Relaxed structures from a DFT study of Zr at the Σ7 (21-30)[0001] symmetric tilt grain boundary in hcp Ru

They can include metastable forms and reference structures, such as a clean host or a free molecule. Learned potentials proposed many of the starting structures, and made any amorphous part.

A slab (Ru107Zr, net moment 3.8 μB), relaxed in r2SCAN with the first 16 atoms held:
108
Lattice="4.2623 7.1544 0 -4.2623 7.1544 0 0 0 36.46" pbc="T T F"
Ru 1.067 2.347 16.278
Ru 1.067 9.502 16.278
Ru -1.064 6.462 17.182
Ru 3.198 6.462 17.182
Ru 1.067 4.999 17.436
Ru 1.067 12.153 17.436
Ru -1.064 8.826 17.639
Ru 3.198 8.826 17.639
Ru 1.067 2.718 18.807
Ru -1.064 4.32 18.838
Ru 1.067 9.873 18.807
Ru -1.064 11.473 18.838
Ru -3.195 7.293 19.244
Ru 1.067 7.293 19.244
Ru -1.064 8.841 20.022
Ru 3.198 8.842 20.022
Ru -1.064 4.443 6.503
Ru -1.064 11.597 6.503
Ru 1.067 2.882 6.757
Ru 1.067 10.037 6.757
Ru -1.064 6.93 7.322
Ru 3.198 6.93 7.322
Ru -3.195 5.443 7.581
Ru 1.067 5.443 7.581
Ru -1.064 2.341 8.142
Ru -1.064 9.495 8.142
Ru -3.195 8.004 8.432
Ru 1.067 8.004 8.432
Ru -1.064 4.934 9.027
Ru -1.064 12.088 9.027
Ru 1.067 3.41 9.303
Ru 1.067 10.565 9.303
Ru -1.064 7.469 9.898
Ru 3.198 7.469 9.898
Ru -3.195 5.951 10.221
Ru 1.067 5.951 10.221
Ru -1.064 2.876 10.798
Ru -1.064 10.03 10.798
Ru -3.195 8.494 11.066
Ru 1.067 8.494 11.066
Ru -1.064 5.438 11.723
Ru 3.198 5.438 11.723
Ru 1.067 3.908 11.99
Ru 1.067 11.062 11.99
Ru -1.064 7.979 12.538
Ru 3.198 7.979 12.538
Ru -3.195 6.455 12.91
Ru 1.067 6.455 12.91
Ru -1.064 3.386 13.449
Ru -1.064 10.541 13.449
Ru 1.067 1.854 13.682
Ru 1.067 9.008 13.682
Ru -1.064 5.929 14.39
Ru 3.198 5.928 14.39
Ru 1.067 4.403 14.684
Ru 1.067 11.557 14.684
Ru -1.064 8.489 15.116
Ru 3.198 8.488 15.116
Ru -3.195 6.971 15.552
Ru 1.067 6.971 15.552
Ru -1.064 3.916 16.169
Ru -1.064 11.071 16.168
Ru 1.068 4.813 20.32
Ru 1.066 11.967 20.32
Ru -1.064 6.302 20.595
Ru 3.198 6.301 20.597
Ru 1.066 2.236 21.375
Ru 1.068 9.39 21.375
Ru -1.064 3.784 21.55
Ru -1.064 10.936 21.556
Ru -3.193 6.844 22.088
Ru 1.065 6.844 22.088
Ru -1.064 8.36 22.528
Ru 3.198 8.361 22.526
Ru 1.068 4.295 23.028
Ru 1.066 11.45 23.028
Ru -1.064 5.832 23.303
Ru 3.198 5.837 23.304
Ru -3.195 8.879 23.976
Ru 1.066 8.879 23.976
Ru -1.064 3.266 24.233
Ru -1.064 10.42 24.227
Ru -3.194 6.337 24.782
Ru 1.066 6.337 24.782
Ru 3.198 7.868 25.138
Ru -1.064 7.862 25.159
Ru 1.07 3.782 25.702
Ru 1.064 10.936 25.702
Ru -1.064 5.302 25.962
Ru -1.064 12.46 25.963
Ru -3.185 8.417 26.622
Ru 1.057 8.417 26.622
Ru -1.064 2.773 26.919
Ru -1.064 9.927 26.89
Ru -3.181 5.827 27.429
Ru 1.053 5.827 27.429
Ru 3.198 7.341 27.734
Ru -1.064 7.344 27.795
Ru 1.078 3.28 28.372
Ru 1.056 10.435 28.372
Ru -1.064 4.81 28.669
Ru -1.064 12.021 28.662
Ru -3.291 7.726 29.197
Ru 1.162 7.726 29.198
Ru -1.064 2.23 29.457
Zr -1.064 9.324 29.667
Ru -3.195 5.496 29.958
Ru 1.067 5.496 29.958

A slab (Ru107Zr, net moment 3.5 μB), relaxed in r2SCAN with the first 16 atoms held:
108
Lattice="4.2623 7.1544 0 -4.2623 7.1544 0 0 0 36.46" pbc="T T F"
Ru 1.067 2.347 16.278
Ru 1.067 9.502 16.278
Ru -1.064 6.462 17.182
Ru 3.198 6.462 17.182
Ru 1.067 4.999 17.436
Ru 1.067 12.153 17.436
Ru -1.064 8.826 17.639
Ru 3.198 8.826 17.639
Ru 1.067 2.718 18.807
Ru -1.064 4.32 18.838
Ru 1.067 9.873 18.807
Ru -1.064 11.473 18.838
Ru -3.195 7.293 19.244
Ru 1.067 7.293 19.244
Ru -1.064 8.841 20.022
Ru 3.198 8.842 20.022
Zr -1.064 11.498 6.276
Ru -1.064 4.461 6.49
Ru 0.978 2.846 6.751
Ru 1.156 10 6.751
Ru -1.064 6.939 7.316
Ru 3.198 7.032 7.318
Ru -3.212 5.435 7.563
Ru 1.083 5.435 7.563
Ru -1.064 9.494 8.136
Ru -1.064 2.339 8.203
Ru -3.186 8.003 8.445
Ru 1.057 8.003 8.445
Ru -1.064 4.926 9.017
Ru -1.064 12.075 9.038
Ru 1.075 3.415 9.289
Ru 1.059 10.57 9.289
Ru -1.064 7.459 9.904
Ru 3.198 7.459 9.896
Ru -3.201 5.941 10.214
Ru 1.072 5.941 10.214
Ru -1.064 2.882 10.811
Ru -1.064 10.029 10.786
Ru -3.194 8.489 11.07
Ru 1.065 8.489 11.07
Ru -1.064 5.436 11.713
Ru 3.198 5.436 11.721
Ru 1.066 3.907 11.991
Ru 1.067 11.061 11.991
Ru -1.064 7.976 12.54
Ru 3.198 7.979 12.539
Ru -3.196 6.456 12.905
Ru 1.068 6.456 12.905
Ru -1.064 3.384 13.454
Ru -1.064 10.538 13.454
Ru 1.069 1.851 13.686
Ru 1.065 9.005 13.686
Ru -1.064 5.927 14.386
Ru 3.198 5.925 14.379
Ru 1.066 4.403 14.681
Ru 1.068 11.557 14.681
Ru -1.064 8.486 15.117
Ru 3.198 8.488 15.117
Ru -3.198 6.968 15.549
Ru 1.069 6.968 15.549
Ru -1.064 3.917 16.167
Ru -1.064 11.072 16.164
Ru 1.067 4.814 20.316
Ru 1.067 11.969 20.316
Ru -1.064 6.302 20.596
Ru 3.198 6.302 20.596
Ru 1.067 2.236 21.374
Ru 1.067 9.39 21.374
Ru -1.064 3.785 21.547
Ru -1.064 10.939 21.547
Ru -3.195 6.845 22.091
Ru 1.067 6.845 22.091
Ru -1.064 8.362 22.531
Ru 3.198 8.362 22.531
Ru 1.067 4.296 23.026
Ru 1.067 11.45 23.026
Ru -1.064 5.835 23.304
Ru 3.198 5.835 23.304
Ru -3.195 8.877 23.977
Ru 1.067 8.877 23.977
Ru -1.064 3.266 24.227
Ru -1.064 10.42 24.227
Ru -3.195 6.338 24.78
Ru 1.067 6.338 24.78
Ru -1.064 7.86 25.15
Ru 3.198 7.86 25.15
Ru 1.067 3.783 25.695
Ru 1.067 10.938 25.695
Ru -1.064 5.309 25.962
Ru -1.064 12.464 25.961
Ru -3.196 8.409 26.614
Ru 1.067 8.409 26.614
Ru -1.064 2.785 26.909
Ru -1.064 9.939 26.908
Ru -3.195 5.826 27.438
Ru 1.067 5.825 27.438
Ru -1.064 7.34 27.794
Ru 3.198 7.34 27.794
Ru 1.067 3.287 28.35
Ru 1.067 10.441 28.35
Ru -1.064 4.813 28.643
Ru -1.064 11.967 28.642
Ru -3.195 7.732 29.193
Ru 1.067 7.731 29.194
Ru -1.064 2.219 29.443
Ru -1.064 9.374 29.443
Ru -3.196 5.501 29.958
Ru 1.067 5.501 29.959

A slab (Ru107Zr, net moment 6.5 μB), relaxed in r2SCAN with the first 16 atoms held:
108
Lattice="4.2623 7.1544 0 -4.2623 7.1544 0 0 0 36.46" pbc="T T F"
Ru 1.067 2.347 16.278
Ru 1.067 9.502 16.278
Ru -1.064 6.462 17.182
Ru 3.198 6.462 17.182
Ru 1.067 4.999 17.436
Ru 1.067 12.153 17.436
Ru -1.064 8.826 17.639
Ru 3.198 8.826 17.639
Ru 1.067 2.718 18.807
Ru -1.064 4.32 18.838
Ru 1.067 9.873 18.807
Ru -1.064 11.473 18.838
Ru -3.195 7.293 19.244
Ru 1.067 7.293 19.244
Ru -1.064 8.841 20.022
Ru 3.198 8.842 20.022
Ru -1.064 4.411 6.491
Ru -1.065 11.513 6.503
Ru 1.063 2.87 6.768
Ru 1.071 10.025 6.768
Zr 3.199 7.112 6.943
Ru -1.064 6.917 7.321
Ru -3.19 5.432 7.579
Ru 1.062 5.432 7.579
Ru -1.064 9.481 8.14
Ru -1.064 2.382 8.174
Ru -3.192 7.999 8.428
Ru 1.063 7.999 8.427
Ru -1.064 4.943 9.043
Ru -1.064 12.109 9.032
Ru 1.077 3.414 9.313
Ru 1.056 10.569 9.313
Ru -1.064 7.452 9.897
Ru 3.198 7.459 9.914
Ru -3.206 5.95 10.211
Ru 1.078 5.95 10.211
Ru -1.064 2.878 10.806
Ru -1.064 10.039 10.796
Ru -3.195 8.493 11.068
Ru 1.066 8.493 11.068
Ru -1.064 5.443 11.72
Ru 3.198 5.439 11.714
Ru 1.066 3.91 11.992
Ru 1.068 11.064 11.992
Ru -1.064 7.982 12.536
Ru 3.198 7.98 12.535
Ru -3.194 6.457 12.909
Ru 1.065 6.457 12.91
Ru -1.064 3.389 13.457
Ru -1.064 10.54 13.451
Ru 1.066 1.855 13.683
Ru 1.068 9.009 13.683
Ru -1.064 5.929 14.393
Ru 3.198 5.929 14.395
Ru 1.068 4.404 14.686
Ru 1.065 11.559 14.686
Ru -1.064 8.492 15.115
Ru 3.198 8.487 15.113
Ru -3.194 6.972 15.55
Ru 1.065 6.972 15.55
Ru -1.064 3.917 16.165
Ru -1.064 11.07 16.166
Ru 1.067 4.814 20.317
Ru 1.067 11.969 20.317
Ru -1.064 6.302 20.596
Ru 3.198 6.302 20.596
Ru 1.067 2.235 21.374
Ru 1.067 9.39 21.374
Ru -1.064 3.785 21.547
Ru -1.064 10.939 21.547
Ru -3.195 6.845 22.092
Ru 1.067 6.845 22.092
Ru -1.064 8.362 22.532
Ru 3.198 8.362 22.531
Ru 1.067 4.296 23.027
Ru 1.067 11.45 23.026
Ru -1.064 5.835 23.305
Ru 3.198 5.835 23.305
Ru -3.196 8.877 23.978
Ru 1.067 8.877 23.978
Ru -1.064 3.266 24.227
Ru -1.064 10.42 24.228
Ru -3.195 6.338 24.78
Ru 1.067 6.338 24.78
Ru -1.064 7.86 25.15
Ru 3.198 7.86 25.151
Ru 1.067 3.783 25.695
Ru 1.067 10.938 25.695
Ru -1.064 5.309 25.962
Ru -1.064 12.463 25.962
Ru -3.195 8.409 26.614
Ru 1.067 8.409 26.614
Ru -1.064 2.785 26.909
Ru -1.064 9.939 26.909
Ru -3.195 5.826 27.438
Ru 1.067 5.826 27.438
Ru -1.064 7.34 27.795
Ru 3.198 7.34 27.795
Ru 1.067 3.287 28.351
Ru 1.067 10.441 28.351
Ru -1.064 4.813 28.643
Ru -1.064 11.967 28.643
Ru -3.195 7.732 29.194
Ru 1.067 7.732 29.194
Ru -1.064 2.22 29.444
Ru -1.064 9.374 29.444
Ru -3.195 5.501 29.959
Ru 1.067 5.501 29.959
